Relaxed structures: Fm-3m Al(100) on Pnma ZrGe(110)

6 cells of Al(100) on 1 of ZrGe(110), with [011] along [001]; the film is strained by −4.0% and −4.2% in the plane and +4.6% along its normal. The learned potential PET-MAD placed the film on the substrate, for up to three pairs of terminations. DFT then relaxed up to 6 Å on each side of the interface, with the rest of the substrate held and the rest of the film rigid, and the same atoms of each slab alone.

The interface (Al36Ge14Zr14), relaxed in r2SCAN+rVV10:
64
Lattice="5.3993 0 0 0 8.0849 0 0 0 38.4" pbc="T T F"
Zr 0.528 3.167 7.635
Ge 3.235 2.324 7.686
Ge 0.763 5.801 7.952
Zr 3.346 4.989 8.659
Zr 1.976 0.031 9.076
Ge 4.604 7.355 9.233
Ge 1.893 2.669 9.868
Zr 4.684 1.843 10.239
Zr 0.683 5.005 10.752
Ge 3.525 4.18 11.228
Ge 0.777 7.62 11.5
Zr 3.388 6.822 11.931
Zr 1.993 1.842 12.467
Ge 4.578 1.045 12.881
Ge 1.878 4.489 13.211
Zr 4.696 3.691 13.636
Zr 0.72 6.828 14.172
Ge 3.508 6.016 14.618
Ge 0.814 1.368 14.933
Zr 3.397 0.556 15.371
Zr 2.006 3.728 15.836
Ge 4.622 2.931 16.214
Ge 1.886 6.29 16.764
Zr 4.659 5.55 17.181
Zr 0.689 0.622 17.579
Ge 3.47 7.886 18.051
Ge 0.754 3.311 18.36
Zr 3.38 2.452 18.505
Al 0.739 6.457 19.746
Al 3.426 6.336 20.131
Al 2.062 0.786 20.374
Al 4.809 0.899 20.389
Al 4.769 4.035 20.415
Al 2.084 4 20.52
Al 3.433 2.392 22.42
Al 0.735 2.373 22.452
Al 0.707 5.123 22.535
Al 0.729 7.734 22.503
Al 3.438 7.767 22.507
Al 3.417 5.11 22.614
Al 2.092 1.048 24.578
Al 4.775 1.049 24.582
Al 2.074 3.739 24.599
Al 4.787 3.739 24.582
Al 2.073 6.444 24.63
Al 4.784 6.452 24.623
Al 0.73 2.394 26.649
Al 3.43 2.394 26.649
Al 0.73 5.089 26.649
Al 3.43 5.089 26.649
Al 0.73 7.784 26.649
Al 3.43 7.784 26.649
Al 2.078 1.045 28.738
Al 4.777 1.045 28.738
Al 2.078 3.74 28.738
Al 4.777 3.74 28.738
Al 2.078 6.435 28.738
Al 4.777 6.435 28.738
Al 0.729 2.391 30.83
Al 3.429 2.391 30.83
Al 0.729 5.086 30.83
Al 3.429 5.086 30.83
Al 0.729 7.781 30.83
Al 3.429 7.781 30.83

The strained slab of Fm-3m Al(100) alone (Al36), relaxed in r2SCAN+rVV10:
36
Lattice="5.3993 0 0 0 8.0849 0 0 0 24" pbc="T T F"
Al 2.068 1.028 6.784
Al 4.768 1.028 6.784
Al 2.068 3.723 6.784
Al 4.768 3.723 6.784
Al 2.068 6.418 6.784
Al 4.768 6.418 6.784
Al 0.718 2.376 8.905
Al 3.418 2.376 8.905
Al 0.718 5.071 8.905
Al 3.418 5.071 8.905
Al 0.718 7.766 8.905
Al 3.418 7.766 8.905
Al 2.068 1.028 10.976
Al 4.768 1.028 10.976
Al 2.068 3.723 10.976
Al 4.768 3.723 10.976
Al 2.068 6.418 10.976
Al 4.768 6.418 10.976
Al 0.719 2.376 13.038
Al 3.419 2.376 13.038
Al 0.719 5.071 13.038
Al 3.419 5.071 13.038
Al 0.719 7.766 13.038
Al 3.419 7.766 13.038
Al 2.067 1.026 15.128
Al 4.766 1.026 15.128
Al 2.067 3.721 15.128
Al 4.766 3.721 15.128
Al 2.067 6.416 15.128
Al 4.766 6.416 15.128
Al 0.718 2.373 17.219
Al 3.418 2.373 17.219
Al 0.718 5.068 17.219
Al 3.418 5.068 17.219
Al 0.718 7.763 17.219
Al 3.418 7.763 17.219

The interface (Al36Ge14Zr14), relaxed in r2SCAN+rVV10:
64
Lattice="5.3993 0 0 0 8.0849 0 0 0 38.4" pbc="T T F"
Ge 0.64 5.754 7.347
Zr 3.322 5.12 8.002
Ge 4.634 7.476 8.47
Zr 1.991 8.077 8.536
Ge 1.979 2.696 8.918
Zr 4.74 1.869 9.637
Zr 0.687 4.982 10.059
Ge 3.518 4.162 10.51
Ge 0.749 7.614 10.856
Zr 3.386 6.816 11.247
Zr 1.98 1.883 11.731
Ge 4.551 1.051 12.22
Ge 1.874 4.515 12.522
Zr 4.693 3.694 12.964
Zr 0.707 6.824 13.467
Ge 3.508 6.039 13.887
Ge 0.843 1.383 14.249
Zr 3.43 0.575 14.729
Zr 2.031 3.734 15.149
Ge 4.617 2.915 15.586
Ge 1.926 6.395 15.932
Zr 4.734 5.568 16.323
Zr 0.728 0.596 16.934
Ge 3.515 7.869 17.5
Ge 0.799 3.227 17.607
Zr 3.442 2.529 18.038
Zr 2.099 5.508 18.505
Ge 4.776 5.078 18.999
Al 2.06 0.431 19.658
Al 4.769 0.839 20.097
Al 0.958 3.103 20.313
Al 3.58 3.55 20.776
Al 0.756 6.449 20.838
Al 3.449 6.498 20.85
Al 4.978 2.261 22.702
Al 2.133 4.984 22.744
Al 2.244 2.294 22.781
Al 4.866 4.971 22.772
Al 4.838 7.731 22.805
Al 2.125 7.752 22.812
Al 3.531 0.945 24.879
Al 0.814 0.964 24.878
Al 0.839 3.635 24.851
Al 3.537 3.622 24.856
Al 0.826 6.346 24.873
Al 3.523 6.333 24.868
Al 2.178 2.3 26.911
Al 4.878 2.3 26.911
Al 2.178 4.995 26.911
Al 4.878 4.995 26.911
Al 2.178 7.69 26.911
Al 4.878 7.69 26.911
Al 0.826 0.95 29.001
Al 3.525 0.95 29.001
Al 0.826 3.645 29.001
Al 3.525 3.645 29.001
Al 0.826 6.34 29.001
Al 3.525 6.34 29.001
Al 2.176 2.297 31.092
Al 4.876 2.297 31.092
Al 2.176 4.992 31.092
Al 4.876 4.992 31.092
Al 2.176 7.687 31.092
Al 4.876 7.687 31.092
